Relaxed structures: amorphous SiO2/HfO2 with an oxide layer of 50% Ba and 50% Zr

Each slab has the added oxide between SiO2 below and HfO2 above. Learned potentials melted, quenched and relaxed it. DFT then relaxed only its middle, for up to 12 steps.

A slab (Ba4Hf24O108Si24Zr4), relaxed in r2SCAN:
164
Lattice="10.5 0 0 0 10.5 0 0 0 30" pbc="T T F"
O 5.676 0.878 5.362
O 5.989 3.707 5.495
O 4.788 8.552 5.578
O 7.83 5.786 5.77
O 5.156 6.067 6.125
Si 5.959 2.256 6.245
O -0.001 6.681 6.217
Si 5.198 10.013 6.181
Si 6.423 5.077 6.271
O 2.629 6.923 6.257
Si 4.192 7.309 6.484
O 2.158 2.069 6.639
O 1.403 4.589 6.634
Si 8.938 6.659 6.625
O 8.448 8.192 6.618
O 8.978 0.225 6.853
O 7.445 2.252 6.868
O 3.774 10.405 6.851
Si 1.363 6.176 6.957
O 10.113 2.678 7.16
O 6.44 9.789 7.203
O 4.737 2.256 7.345
Si 1.163 3.161 7.321
Si 3.377 1.341 7.434
Si 8.029 9.513 7.41
Si 8.837 1.728 7.465
O 6.666 4.734 7.865
O 8.926 6.031 8.135
O 4.245 7.67 8.082
O 1.363 6.406 8.585
O 6.693 7.176 8.706
Si 7.486 5.762 8.819
O 2.813 1.052 8.932
O 1.645 3.34 8.876
O 8.263 9.516 9.021
O 8.643 1.626 9.073
Si 5.213 7.354 9.322
Si 2.603 2.428 9.864
Si 8.438 0.242 10.022
Si 1.11 7.077 10.018
O 5.229 8.845 10.044
O 3.976 3.037 10.341
O 7.726 5.221 10.293
O 10.028 7.433 10.403
O 1.524 8.654 10.418
O 4.939 6.275 10.466
O 9.77 10.289 10.86
O 7.11 0.055 11.035
O 1.896 6.114 11.064
Si 0.024 8.864 11.111
O 1.689 2.187 11.224
Si 5.844 9.473 11.393
Si 7.865 4.879 11.854
Si 5.38 6.584 12.016
Ba 5.552 2.471 12.083
O 8.061 3.287 12.081
O 6.191 8.018 12.206
O 4.846 10.349 12.291
O 6.381 5.392 12.478
Si 2.484 5.887 12.542
Si 2 2.748 12.706
O 10.477 8.599 12.709
O 2.624 4.298 12.838
O 8.99 5.464 12.818
O 3.981 6.509 12.816
O 3.18 1.893 13.448
O 0.646 2.833 13.57
O 1.527 6.565 13.662
O 2.262 9.075 13.813
Zr 9.228 3.486 13.886
Si 0.976 8.106 13.931
Zr 3.632 10.417 14.069
O 7.23 3.305 14.72
Ba 8.24 7.13 14.739
O 5.14 9.661 14.998
O 9.138 1.824 15.205
O 9.716 4.843 15.304
O 0.125 8.197 15.265
O 2.685 0.587 15.877
Si 7.69 2.265 15.882
Ba 2.534 4.018 15.851
O 6.8 1.008 16.276
Ba 10.379 0.008 16.558
O 7.935 8.895 16.787
Zr 6.032 9.645 16.781
O 8.041 6.25 17.221
O 5.018 7.805 17.176
Si 3.332 0.928 17.317
O 4.097 2.376 17.285
O 8.098 3.119 17.257
O 0.695 3.538 17.331
Zr 9.431 4.762 17.254
O 4.382 10.329 17.882
O 2.153 1.133 18.459
Hf 8.199 7.799 18.496
O 10.102 6.425 18.694
O 9.663 1.385 18.906
O 2.6 6.623 18.901
Hf 4.269 8.068 18.929
O 9.829 9.046 18.92
O 6.425 8.932 18.994
O 2.475 9.116 19.027
O 6.294 1.391 19.091
O 2.784 3.772 19.137
O 6.265 3.988 19.088
Hf 0.892 2.723 19.216
O 9.582 3.928 19.214
Hf 4.648 2.749 19.261
Hf 7.94 2.577 19.394
Hf 0.986 7.804 19.452
O 4.718 6.491 20.202
O 7.911 6.455 20.171
Hf 9.688 0.015 20.514
Hf 2.632 0.064 20.492
O 4.203 1.306 20.539
Hf 2.773 5.283 20.465
Hf 6.305 10.375 20.501
Hf 6.276 5.309 20.586
Hf 9.712 5.382 20.581
O 0.97 1.221 20.716
O 8.02 1.197 20.86
O 0.959 3.994 20.91
O 0.967 6.479 20.931
O 4.476 9.247 20.866
O 4.503 4.042 21.006
O 7.965 3.973 21.048
O 0.907 9.178 21.021
O 8.017 9.224 20.999
O 2.723 5.12 22.642
O 6.221 5.123 22.642
O 9.714 5.124 22.642
O 2.722 10.37 22.643
O 6.222 10.374 22.643
O 9.715 10.375 22.644
O 2.727 2.594 22.834
O 6.227 2.597 22.84
O 9.726 2.598 22.84
O 2.728 7.845 22.835
O 6.228 7.847 22.84
O 9.725 7.849 22.84
Hf 0.977 3.711 23.126
Hf 4.476 3.712 23.126
Hf 7.975 3.714 23.129
Hf 0.977 8.961 23.127
Hf 4.478 8.961 23.128
Hf 7.975 8.964 23.131
Hf 2.727 1.125 24.226
Hf 6.226 1.126 24.229
Hf 9.726 1.128 24.229
Hf 2.727 6.374 24.225
Hf 6.227 6.374 24.228
Hf 9.726 6.377 24.228
O 0.973 5.082 24.594
O 4.476 5.08 24.598
O 7.971 5.084 24.601
O 0.973 10.332 24.596
O 4.477 10.331 24.599
O 7.972 10.335 24.604
O 0.979 2.273 24.653
O 4.474 2.273 24.653
O 7.978 2.276 24.655
O 0.979 7.522 24.652
O 4.476 7.522 24.654
O 7.978 7.525 24.655

A slab (Ba4Hf24O108Si24Zr4), relaxed in r2SCAN:
164
Lattice="10.5 0 0 0 10.5 0 0 0 29" pbc="T T F"
O 1.223 1.496 5.086
O 0.797 4.043 5.078
O 8.543 4.627 5.054
O 10.306 6.548 5.076
O 5.775 4.204 5.315
O 3.434 2.932 5.37
O 0.224 9.252 5.414
Si 10.056 5 5.559
Si 1.808 2.898 5.694
Si 1.114 0.074 5.867
Si 7.151 4.893 5.878
O 6.842 6.506 5.911
O 2.092 7.518 5.907
O 2.669 10.062 5.92
Si 0.482 7.724 5.959
O 4.549 8.046 6.216
Si 4.738 3.371 6.273
Si 3.081 8.616 6.554
Si 5.918 7.465 6.848
O 5.706 2.26 7.043
O 0.391 0.531 7.235
O 10.038 4.964 7.19
O 1.788 3.089 7.332
O 7.397 4.171 7.325
O 6.677 8.809 7.329
O 8.363 1.619 7.42
O 4.088 4.281 7.469
O 0.072 7.45 7.534
Si 7.131 2.637 7.81
Si 9.507 0.617 8.042
O 5.611 6.534 8.14
O 2.691 8.867 8.12
O 8.942 9.605 8.147
Si 2.647 4.184 8.204
O 1.87 5.605 8.194
Si 0.286 5.98 8.215
Si 7.537 9.067 8.675
O 7.746 7.608 9.349
O 6.968 2.442 9.397
O 9.833 1.014 9.548
Si 6.568 6.476 9.479
O 2.753 3.775 9.742
O 10.082 5.975 9.668
Si 2.728 9.34 9.671
O 2.2 0.405 9.822
O 7.456 5.179 9.793
O 4.34 9.564 9.934
O 6.907 9.928 9.87
O 9.385 3.545 10.178
Si 8.954 5.069 10.444
Si 9.878 2.123 10.713
O 5.111 3.65 10.714
O 1.871 8.453 10.661
O 5.659 6.822 10.77
Si 5.575 10.083 10.8
Si 6.311 2.581 10.876
O 0.94 2.371 11.074
Si 3.567 3.549 11.108
Si 2.008 1.135 11.249
O 5.696 1.109 11.246
Ba 10.016 8.919 11.535
O 3.269 2.066 11.714
O 9.294 1.392 11.986
O 8.901 5.538 11.98
O 7.282 3.048 12.055
O 5.455 9.117 12.148
Si 5.61 7.466 12.245
O 3.171 4.588 12.293
O 1.571 0.217 12.477
O 4.227 6.931 12.953
O 7.955 9.887 13.144
O 6.861 7.283 13.226
O 5.612 4.764 13.39
Zr 7.613 4.85 13.447
Si 4.128 5.328 13.411
Zr 7.979 1.436 13.57
Ba 1.05 2.724 13.876
Ba 2.753 8.961 13.907
O 5.955 1.655 13.953
O 8.692 3.291 14.182
O 1.179 6.988 14.602
Zr 6.87 9.073 14.584
O 10.035 0.932 14.808
O 3.401 5.208 14.831
O 7.907 5.553 15.301
O 4.99 9.789 15.345
O 7.531 0.465 15.536
Zr 5.292 1.358 15.728
O 8.532 8.479 15.734
O 3.251 1.978 15.833
Hf 2.021 6.048 15.953
O 6.066 7.643 16.039
O 1.136 4.197 16.218
Hf 9.47 10.273 16.203
O 3.052 7.946 16.506
O 5.852 3.11 16.604
Ba 8.605 3.334 16.738
Hf 7.827 6.835 16.763
O 0.737 9.359 16.812
Hf 2.437 3.069 17.25
Hf 5.096 8.789 17.381
Si 2.026 8.76 17.534
O 5.83 0.179 17.703
O 9.501 5.963 17.702
O 9.246 0.921 17.781
O 3.258 4.975 17.828
O 6.557 5.529 17.959
O 3.087 9.889 18.079
Hf 5.353 3.908 18.327
O 1.373 1.9 18.425
O 6.974 8.137 18.411
O 1.706 7.542 18.587
O 3.866 2.488 18.718
O 4.527 7.581 19.021
O 6.69 2.756 19.173
O 9.727 3.337 19.222
Hf 2.909 0.853 19.523
Hf 6.502 0.869 19.504
Hf 10.061 1.362 19.523
Hf 9.877 5.26 19.468
Hf 2.996 6.242 19.484
Hf 6.361 6.689 19.625
O 4.807 5.227 20.049
O 1.119 0.116 20.123
O 4.715 0.118 20.143
O 8.296 0.265 20.097
O 1.313 5.245 20.081
O 8.062 5.566 20.16
O 2.946 1.316 21.73
O 6.451 1.316 21.73
O 9.94 1.319 21.735
O 2.956 6.571 21.735
O 6.45 6.569 21.739
O 9.95 6.572 21.744
O 2.95 4.043 21.921
O 6.449 4.041 21.93
O 9.947 4.045 21.933
O 2.946 9.291 21.929
O 6.45 9.288 21.931
O 9.945 9.291 21.936
Hf 1.2 5.161 22.219
Hf 4.7 5.16 22.218
Hf 8.197 5.161 22.225
Hf 1.196 10.408 22.218
Hf 4.698 10.405 22.212
Hf 8.196 10.408 22.219
Hf 2.948 2.573 23.312
Hf 6.447 2.568 23.316
Hf 9.946 2.573 23.32
Hf 2.949 7.822 23.322
Hf 6.448 7.821 23.326
Hf 9.947 7.824 23.329
O 1.196 1.281 23.686
O 4.699 1.277 23.681
O 8.194 1.278 23.692
O 1.201 3.721 23.741
O 4.695 3.719 23.742
O 8.195 3.72 23.749
O 1.206 6.529 23.694
O 4.699 6.527 23.695
O 8.197 6.528 23.701
O 1.197 8.973 23.75
O 4.697 8.97 23.745
O 8.195 8.972 23.753

A slab (Ba4Hf24O108Si24Zr4), relaxed in r2SCAN:
164
Lattice="10.5 0 0 0 10.5 0 0 0 30" pbc="T T F"
O 5.078 5.465 5.541
O 4.267 8.167 5.487
O 4.216 2.88 5.616
O 3.462 0.288 5.73
O 9.48 2.924 5.928
O 1.594 2.156 6.01
O 6.843 3.628 5.98
O 1.657 8.867 6.127
Si 5.261 3.991 6.241
Si 5.203 6.975 6.167
Si 3.259 9.254 6.238
Si 3.172 1.799 6.287
O 6.788 7.422 6.269
O 10.28 0.239 6.363
O 8.656 5.58 6.45
O 9.494 8.159 6.499
Si 0.085 1.847 6.559
Si 8.335 3.964 6.554
Si 0.212 9.227 6.85
Si 8.275 7.118 6.931
O 4.516 6.729 7.606
O 3.715 9.208 7.808
O 3.427 1.845 7.898
O 4.916 3.97 7.853
O 8.313 3.641 8.135
O 0.013 2.103 8.16
O 0.502 9.185 8.468
O 8.092 7.309 8.551
Si 3.869 7.798 8.606
Si 4.4 2.756 8.826
Si 9.313 2.744 9.029
O 2.362 7.375 9.034
O 5.733 1.923 9.221
Si 0.91 7.945 9.493
O 5.297 8.103 9.489
O 0.081 6.53 9.746
Si 6.852 7.548 9.739
O 8.391 1.684 9.865
O 10.081 3.78 10.042
O 3.648 3.203 10.154
O 6.5 6.068 10.307
Si 6.85 2.041 10.372
Si 10.16 5.276 10.724
O 7.643 8.513 10.823
O 7.002 3.547 10.933
O 0.953 8.766 10.858
Si 7.164 5.082 11.391
O 8.722 5.512 11.389
O 6.367 1.028 11.519
Si 3.372 3.317 11.761
O 3.227 4.943 11.968
O 0.654 5.053 11.972
O 2.158 2.484 12.323
Si 0.73 8.45 12.422
Si 8.099 8.649 12.402
O 4.72 2.779 12.581
O 9.634 8.067 12.629
Si 5.292 1.232 12.736
Ba 10.357 2.055 12.697
Si 1.971 5.58 12.789
O 1.744 7.219 12.817
O 4.107 0.191 12.867
O 6.564 5.244 12.865
O 8.175 10.164 13.058
O 7.014 7.814 13.227
O 1.081 9.751 13.254
Si 6.234 6.526 13.857
O 4.643 6.646 13.935
O 6.209 1.209 14.091
O 2.164 5.172 14.324
Zr 2.739 10.434 14.413
Si 7.597 0.407 14.465
O 8.658 1.656 14.723
O 9.843 3.996 14.712
Ba 4.688 3.616 15.3
O 6.866 6.228 15.287
Zr 3.194 6.88 15.406
O 3.357 8.878 15.381
O 1.068 0.442 15.553
Si 8.87 3.038 15.623
O 3.544 1.262 15.692
O 7.531 9.901 15.665
Ba 9.89 8.597 15.92
O 7.467 3.673 16.079
O 1.282 6.743 16.102
Zr 0.597 4.875 16.22
O 2.075 3.532 16.371
O 4.281 5.997 16.698
Hf 1.872 1.669 16.891
O 9.905 2.824 16.88
O 9.299 6.154 16.879
Hf 7.349 5.555 17.094
Ba 5.234 9.792 17.381
O 6.458 7.126 18.119
O 3.224 1.502 18.448
O 5.94 4.494 18.424
O 0.585 4.769 18.408
O 0.706 1.024 18.511
O 5.966 1.502 18.481
O 3.544 7.986 18.605
O 0.666 8.262 18.598
O 8.51 4.644 18.723
O 8.708 8.268 18.694
O 8.688 1.108 18.828
O 3.407 4.556 18.807
Hf 4.58 6.289 18.835
Hf 9.78 2.891 18.992
Hf 9.934 6.515 18.98
Hf 4.686 2.893 19.119
Zr 9.92 9.909 19.25
O 6.206 9.717 19.848
Hf 7.116 1.042 20.123
Hf 7.2 8.033 20.111
Hf 2.193 8.192 20.112
Hf 2.11 1.076 20.209
Hf 1.958 4.674 20.185
O 0.839 2.912 20.253
Hf 7.164 4.608 20.28
O 6.003 6.327 20.429
O 0.879 6.414 20.361
O 6.034 2.905 20.598
O 8.577 2.94 20.64
O 3.348 6.384 20.624
O 8.628 6.387 20.595
O 0.838 9.921 20.581
O 3.309 9.944 20.615
O 3.351 2.791 20.696
O 8.552 9.861 20.727
O 2.184 1.134 22.311
O 7.434 1.131 22.311
O 2.184 4.632 22.313
O 7.432 4.633 22.313
O 2.184 8.133 22.31
O 7.434 8.129 22.31
O 4.712 1.134 22.512
O 9.964 1.13 22.511
O 4.712 4.636 22.511
O 9.962 4.628 22.512
O 4.713 8.134 22.509
O 9.963 8.131 22.509
Hf 3.602 2.884 22.796
Hf 8.851 2.879 22.797
Hf 3.601 6.385 22.796
Hf 8.852 6.38 22.795
Hf 3.601 9.883 22.796
Hf 8.852 9.882 22.796
Hf 0.94 1.129 23.898
Hf 6.187 1.132 23.898
Hf 0.938 4.628 23.898
Hf 6.187 4.633 23.899
Hf 0.937 8.129 23.897
Hf 6.189 8.132 23.897
O 2.235 2.881 24.269
O 5.042 2.885 24.324
O 7.482 2.881 24.267
O 10.294 2.878 24.323
O 2.236 6.383 24.269
O 5.044 6.386 24.323
O 7.486 6.384 24.27
O 10.295 6.38 24.32
O 2.235 9.881 24.269
O 5.043 9.882 24.323
O 7.484 9.884 24.267
O 10.294 9.88 24.322

A slab (Ba4Hf24O108Si24Zr4), relaxed in r2SCAN:
164
Lattice="10.5 0 0 0 10.5 0 0 0 30" pbc="T T F"
O 6.141 0.869 5.463
O 5.346 5.989 5.642
O 4.824 8.987 5.584
O 6.362 3.542 5.69
O 8.602 1.873 5.75
O 3.577 0.885 6.084
Si 7.016 2.098 6.09
Si 4.957 0.007 6.192
O 0.947 1.643 6.224
O 10.083 3.88 6.213
O 1.465 5.712 6.318
O 9.335 6.486 6.274
Si 5.143 7.518 6.252
Si 9.977 2.309 6.559
Si 5.979 4.816 6.62
O 6.708 7.78 6.732
Si 10.425 5.354 6.77
Si 2.174 0.802 6.904
O 1.809 9.721 6.876
Si 7.979 6.825 7.15
O 3.753 7.246 7.115
O 7.331 5.355 7.339
Si 2.366 6.455 7.469
O 6.782 2.084 7.703
O 5.356 10.391 7.789
O 5.014 4.557 7.9
O 1.222 7.476 8.014
O 9.706 1.882 8.106
Si 1.21 9.049 8.224
O 10.347 5.186 8.385
O 2.41 1.189 8.5
O 8.545 7.534 8.47
O 10.334 9.829 8.499
Si 6.513 0.741 8.56
O 2.702 5.34 8.596
O 7.905 10.429 8.579
Si 9.359 0.531 8.94
Si 4.13 4.897 9.217
O 1.115 3.271 9.517
Si 2.415 2.354 9.677
O 3.725 3.344 9.722
Si 0.291 4.614 9.81
O 1.908 8.758 9.778
O 6.061 1.193 10.05
Si 8.659 7.736 10.118
O 1.251 5.768 10.443
O 9.541 0.939 10.476
O 4.448 5.85 10.474
Si 1.338 7.389 10.559
O 9.519 4.42 10.745
O 7.774 6.553 10.717
O 10.245 7.733 10.735
O 8.179 9.127 10.806
O 2.187 1.51 11.046
O 6.717 3.533 11.306
Si 6.241 2.007 11.451
O 2.476 7.199 11.832
Zr 8.009 4.95 11.869
Si 3.65 5.989 11.91
Zr 8.88 10.483 12.076
O 4.782 2.094 12.204
O 7.206 1.082 12.423
Si 1.386 1.742 12.442
O 3.304 4.471 12.432
O 0.686 3.205 12.466
O 0.397 0.528 12.887
O 4.725 6.516 12.989
Si 3.876 3.105 13.156
O 2.638 2.019 13.526
O 8.878 3.976 13.454
O 7.88 6.396 13.488
O 8.959 8.943 13.522
Si 10.491 3.955 13.74
O 6.304 8.548 13.743
Si 7.821 7.904 14.034
Si 4.943 7.669 14.105
Ba 1.069 8.144 14.077
O 0.458 5.431 14.2
O 3.688 8.635 14.248
Ba 4.845 0.432 14.443
O 4.686 3.322 14.507
O 0.073 2.912 15.007
O 5.296 6.982 15.543
O 7.982 7.76 15.669
Ba 8.566 5.085 15.833
O 2.137 10.421 15.786
Hf 0.893 1.483 16.089
Ba 4.176 4.827 16.464
O 6.493 10.053 16.492
O 9.581 0.753 16.57
O 2.194 2.907 16.733
Hf 6.419 8.004 16.96
Zr 7.796 0.838 17.292
Zr 2.733 9.675 17.603
O 6.89 6.042 17.713
O 7.457 2.733 17.821
O 4.484 8.494 17.869
O 1.311 8.344 17.985
O 1.316 0.72 18.151
O 3.905 0.905 18.265
Hf 2.537 2.552 18.599
O 4.328 3.431 18.654
O 7.563 8.229 18.666
O 0.442 2.822 18.984
O 4.105 6.103 19.018
O 0.385 5.971 19.137
O 7.78 0.565 19.253
Hf 7.493 6.085 19.601
O 8.78 4.475 19.818
Hf 0.641 7.812 19.768
O 2.919 9.526 19.793
Hf 7.521 2.786 19.851
Hf 4.21 7.905 19.861
Hf 0.408 0.915 19.965
O 9.969 9.662 19.963
O 2.324 4.114 20.119
O 6.33 4.463 20.13
Hf 4.331 0.509 20.151
Hf 0.311 4.361 20.208
Hf 4.297 4.598 20.201
Hf 7.827 9.284 20.239
O 5.676 9.578 20.24
O 2.343 1.478 20.585
O 5.787 1.879 20.636
O 5.964 7.044 20.642
O 9.084 7.297 20.574
O 9.333 1.96 20.684
O 2.353 7.186 20.667
O 0.588 3.262 22.236
O 4.081 3.265 22.234
O 7.59 3.262 22.233
O 0.587 8.511 22.231
O 4.082 8.514 22.231
O 7.589 8.512 22.229
O 0.591 0.735 22.426
O 4.09 0.739 22.425
O 7.591 0.737 22.427
O 0.592 5.984 22.427
O 4.089 5.988 22.426
O 7.591 5.986 22.421
Hf 2.339 1.856 22.719
Hf 5.841 1.854 22.717
Hf 9.342 1.853 22.719
Hf 2.34 7.105 22.717
Hf 5.842 7.104 22.712
Hf 9.342 7.103 22.714
Hf 0.591 4.518 23.82
Hf 4.09 4.521 23.817
Hf 7.592 4.52 23.814
Hf 0.59 9.767 23.816
Hf 4.089 9.77 23.815
Hf 7.591 9.766 23.814
O 2.341 0.42 24.245
O 5.84 0.418 24.244
O 9.341 0.416 24.245
O 2.339 3.229 24.191
O 5.839 3.229 24.185
O 9.341 3.226 24.189
O 2.342 5.671 24.247
O 5.843 5.67 24.241
O 9.339 5.669 24.243
O 2.337 8.478 24.187
O 5.84 8.478 24.18
O 9.339 8.475 24.183

A slab (Ba4Hf24O108Si24Zr4), relaxed in r2SCAN:
164
Lattice="10.5 0 0 0 10.5 0 0 0 29" pbc="T T F"
O 1.266 4.502 5.012
O 0.423 7.21 5.12
O 9.204 5.132 5.189
O 2.024 1.841 5.338
O 6.231 4.824 5.377
O 7.524 7.031 5.446
O 1.295 9.807 5.405
O 6.347 9.361 5.527
Si 0.225 5.643 5.576
O 9.134 9.117 5.56
O 3.734 3.728 5.721
Si 2.143 3.384 5.841
Si 7.704 5.474 5.783
Si 0.193 8.676 5.845
O 3.873 10.435 5.929
Si 7.675 8.526 6.007
Si 2.305 0.413 6.071
Si 4.957 4.532 6.405
Si 5.14 9.681 6.602
O 4.251 5.845 7.044
O 0.579 5.734 7.17
O 7.866 5.01 7.332
O 4.654 8.32 7.341
O 1.551 3.405 7.383
O 0.396 8.59 7.437
O 5.615 3.677 7.622
O 7.579 8.41 7.633
O 2.048 0.667 7.654
O 5.914 10.472 7.804
O 7.849 2.363 8.071
Si 4.088 7.032 8.131
Si 7.139 3.821 8.151
Si 1.022 4.642 8.295
O 2.556 7.418 8.482
O 10.247 1.259 8.579
Si 7.001 9.549 8.627
Si 1.189 8.236 8.785
Si 1.192 0.706 9.011
Si 8.736 1.513 9.199
O 8.192 10.452 9.172
O 10.255 4.641 9.318
O 2.258 4.891 9.373
O 4.838 6.604 9.46
O 1.242 9.644 9.601
O 7.134 4.293 9.714
O 0.186 7.293 9.7
O 6.3 8.791 9.84
O 1.792 1.564 10.225
Si 10.254 5.885 10.39
O 8.77 1.942 10.699
Si 2.312 4.924 11.01
Si 7.462 4.961 11.122
O 8.809 5.903 11.096
Si 4.867 6.662 11.061
O 5.273 0.249 11.215
Si 5.965 9.288 11.35
O 0.911 5.623 11.518
O 6.27 6.008 11.49
O 3.529 5.866 11.566
O 2.42 3.526 11.75
Si 1.917 1.964 11.82
O 4.836 8.116 11.785
Ba 9.594 10.231 11.891
O 7.261 9.217 12.245
O 5.299 2.708 12.42
O 3.17 1.141 12.451
Si 4.782 1.157 12.475
O 7.542 4.046 12.469
O 0.591 1.716 12.648
Si 6.222 3.626 13.39
O 5.409 0.448 13.771
O 5.579 5.016 13.954
Ba 7.399 7.417 14.014
Ba 2.817 6.675 14.4
O 9.572 9.095 14.392
O 2.47 9.142 14.693
Ba 10.026 2.832 14.767
O 6.638 2.87 14.774
O 2.145 2.161 15.049
Zr 6.247 0.647 15.555
O 1.472 4.598 15.55
Zr 2.39 0.204 15.687
O 7.149 9.378 15.671
Si 2.461 3.422 16.032
Zr 5.76 4.72 16.032
O 4.037 3.693 16.128
Hf 9.157 9.733 16.127
O 4.322 0.81 16.245
O 8.148 1.147 16.204
O 7.504 5.892 16.174
O 4.547 6.373 16.186
O 0.417 0.509 16.268
O 2.191 2.815 17.606
O 9.482 8.1 17.555
O 6.096 2.694 17.802
O 2.438 7.973 17.844
O 9.512 2.71 17.938
O 2.503 0.241 17.971
O 6.104 0.195 17.992
O 6.014 7.855 17.992
O 5.912 5.328 18.072
O 2.43 5.494 18.06
O 9.589 5.537 18.054
Hf 7.712 6.619 18.062
O 9.404 0.143 18.198
Hf 4.366 1.386 18.204
Hf 4.215 6.749 18.183
Zr 0.637 1.414 18.295
Hf 7.798 1.513 18.329
Hf 0.77 6.706 18.303
O 4.162 2.929 19.523
Hf 5.982 4.008 19.545
Hf 2.466 4.097 19.489
Hf 9.506 4.096 19.489
Hf 6.038 9.245 19.482
Hf 2.498 9.3 19.463
Hf 9.447 9.224 19.578
O 0.777 2.927 19.743
O 0.696 8.134 19.706
O 7.813 8.117 19.661
O 4.212 8.213 19.691
O 7.754 2.929 19.784
O 0.778 0.173 19.949
O 4.271 0.209 19.891
O 4.229 5.446 19.948
O 7.722 5.431 19.864
O 7.704 0.182 19.998
O 0.749 5.468 19.969
O 2.493 4.297 21.617
O 5.996 4.289 21.62
O 9.492 4.293 21.617
O 2.487 9.543 21.616
O 5.994 9.54 21.622
O 9.484 9.543 21.62
O 2.493 1.568 21.818
O 5.993 1.564 21.825
O 9.491 1.568 21.821
O 2.491 6.82 21.802
O 5.99 6.814 21.81
O 9.488 6.817 21.807
Hf 0.74 0.453 22.106
Hf 4.241 0.453 22.112
Hf 7.742 0.451 22.113
Hf 0.739 5.702 22.095
Hf 4.238 5.7 22.1
Hf 7.74 5.698 22.1
Hf 2.493 3.039 23.203
Hf 5.994 3.036 23.207
Hf 9.494 3.039 23.205
Hf 2.489 8.284 23.196
Hf 5.991 8.281 23.2
Hf 9.489 8.282 23.199
O 0.744 1.887 23.634
O 4.242 1.887 23.639
O 7.744 1.885 23.641
O 0.742 4.328 23.568
O 4.24 4.327 23.572
O 7.745 4.326 23.575
O 0.741 7.132 23.622
O 4.237 7.132 23.626
O 7.739 7.13 23.627
O 0.736 9.573 23.571
O 4.235 9.572 23.575
O 7.738 9.57 23.58

A slab (Ba4Hf24O108Si24Zr4), relaxed in r2SCAN:
164
Lattice="10.5 0 0 0 10.5 0 0 0 30" pbc="T T F"
O 4.432 2.27 5.455
O 1.666 3.479 5.571
O 6.175 0.134 5.74
O 9.395 3.806 5.799
O 7.003 2.709 5.872
O 8.606 9.774 6.123
Si 5.783 1.675 6.182
Si 3.135 2.977 6.188
O 7.207 5.324 6.415
O 6.801 7.912 6.396
O 0.163 8.031 6.446
Si 0.353 3.848 6.523
Si 7.929 3.869 6.525
Si 7.053 9.508 6.566
O 0.58 0.2 6.68
O 3.737 4.37 6.753
O 2.503 6.864 6.899
Si 10.016 9.482 6.863
O 0.433 5.36 7.14
O 2.725 1.775 7.193
Si 6.63 6.561 7.301
Si 0.928 6.899 7.352
Si 3.577 5.791 7.498
O 5.041 6.431 7.59
Si 1.262 1.297 7.683
O 0.365 2.667 7.669
O 5.627 1.62 7.816
O 8.175 3.65 8.112
O 6.676 9.743 8.139
O 9.646 9.429 8.431
O 7.392 6.573 8.746
Si 6.426 0.661 8.874
O 2.892 5.455 8.93
O 0.65 7.372 8.908
O 1.536 0.612 9.111
O 7.923 1.244 9.136
Si 8.1 2.852 9.515
Si 10.327 8.551 9.612
O 5.58 0.301 10.189
Si 8.024 6.769 10.201
O 0.798 4.748 10.297
Si 2.296 5.252 10.403
O 9.016 8.036 10.411
O 9.413 2.984 10.451
O 6.848 3.253 10.489
O 8.843 5.443 10.476
Si 1.537 0.299 10.72
O 0.729 9.319 10.685
O 4.449 8.374 10.908
O 3.098 0.082 11.117
Si 9.93 4.412 11.064
O 2.431 6.644 11.237
Si 4.594 10.006 11.228
O 3.091 4.14 11.28
O 6.86 7.03 11.268
O 0.717 1.19 11.7
Ba 8.919 0.153 11.928
Si 3.712 7.336 11.916
Si 6.745 3.276 12.151
O 4.735 5.904 12.226
O 5.147 3.172 12.504
Si 4.022 4.311 12.571
O 7.06 4.817 12.65
Si 6.405 6.271 12.609
O 9.99 4.555 12.651
O 5.28 10.175 12.664
O 7.592 2.184 12.896
O 3.532 7.957 13.347
O 9.215 6.949 13.818
O 6.386 7.252 13.841
O 3.352 4.344 14.005
Si 9.721 5.426 14.049
O 9.559 9.819 14.199
Zr 5.221 9.025 14.332
O 0.624 5.434 14.828
O 8.605 4.618 14.914
Zr 8.495 8.428 15.118
Ba 1.604 8.57 15.076
O 6.899 9.797 15.104
Ba 8.949 1.826 15.213
O 3.881 9.851 15.373
O 5.37 4.831 15.498
Si 3.759 4.813 15.589
Ba 5.065 1.686 15.729
O 2.913 6.111 15.954
Zr 7.202 5.079 16.295
O 7.209 7.231 16.48
O 0.16 3.043 16.608
O 3.204 3.614 16.587
O 9.883 8.46 16.581
Zr 1.093 4.897 16.731
O 7.223 3.04 16.759
O 10.037 5.805 17.472
O 4.746 1.135 18.184
O 1.754 8.947 18.2
O 5.052 8.954 18.216
O 8.729 1.22 18.288
O 7.239 5.273 18.273
O 1.841 6.431 18.294
Hf 10.486 7.671 18.324
O 1.73 1.253 18.357
O 4.923 6.436 18.398
Hf 6.651 7.622 18.432
Hf 10.476 2.372 18.486
O 5.258 3.523 18.638
Hf 3.419 7.866 18.725
Hf 3.391 2.657 18.772
O 1.435 3.818 18.758
Hf 7.218 2.882 18.852
O 8.608 7.432 18.961
O 9.15 3.703 19.231
O 7.017 9.424 19.575
O 10.298 9.34 19.736
Hf 5.148 10.473 19.724
Hf 1.642 10.397 19.83
Hf 8.656 0.004 19.936
Hf 5.269 5.115 19.944
Hf 8.531 5.549 19.895
Hf 1.812 5.346 20.012
O 3.417 9.357 20.126
O 3.447 4.13 20.202
O 6.875 1.374 20.277
O 10.482 6.338 20.316
O 10.45 1.337 20.37
O 3.385 1.39 20.376
O 3.327 6.695 20.418
O 6.718 6.688 20.394
O 6.972 4.124 20.463
O 1.634 0.21 22.034
O 5.135 0.214 22.034
O 8.642 0.21 22.035
O 1.633 5.46 22.035
O 5.132 5.463 22.033
O 8.642 5.462 22.035
O 1.633 2.739 22.23
O 5.13 2.741 22.227
O 8.631 2.739 22.232
O 1.63 7.988 22.234
O 5.13 7.99 22.23
O 8.627 7.988 22.233
Hf 3.381 1.627 22.517
Hf 6.88 1.629 22.519
Hf 10.382 1.625 22.518
Hf 3.379 6.878 22.519
Hf 6.878 6.877 22.52
Hf 10.379 6.875 22.52
Hf 1.633 4.212 23.619
Hf 5.131 4.213 23.618
Hf 8.634 4.212 23.619
Hf 1.631 9.463 23.62
Hf 5.131 9.463 23.619
Hf 8.631 9.462 23.619
O 3.38 0.258 23.99
O 6.883 0.257 23.989
O 10.383 0.256 23.992
O 3.383 3.066 24.044
O 6.879 3.067 24.043
O 10.383 3.066 24.041
O 3.381 5.508 23.992
O 6.882 5.506 23.989
O 10.383 5.507 23.994
O 3.381 8.318 24.045
O 6.877 8.316 24.047
O 10.378 8.316 24.044
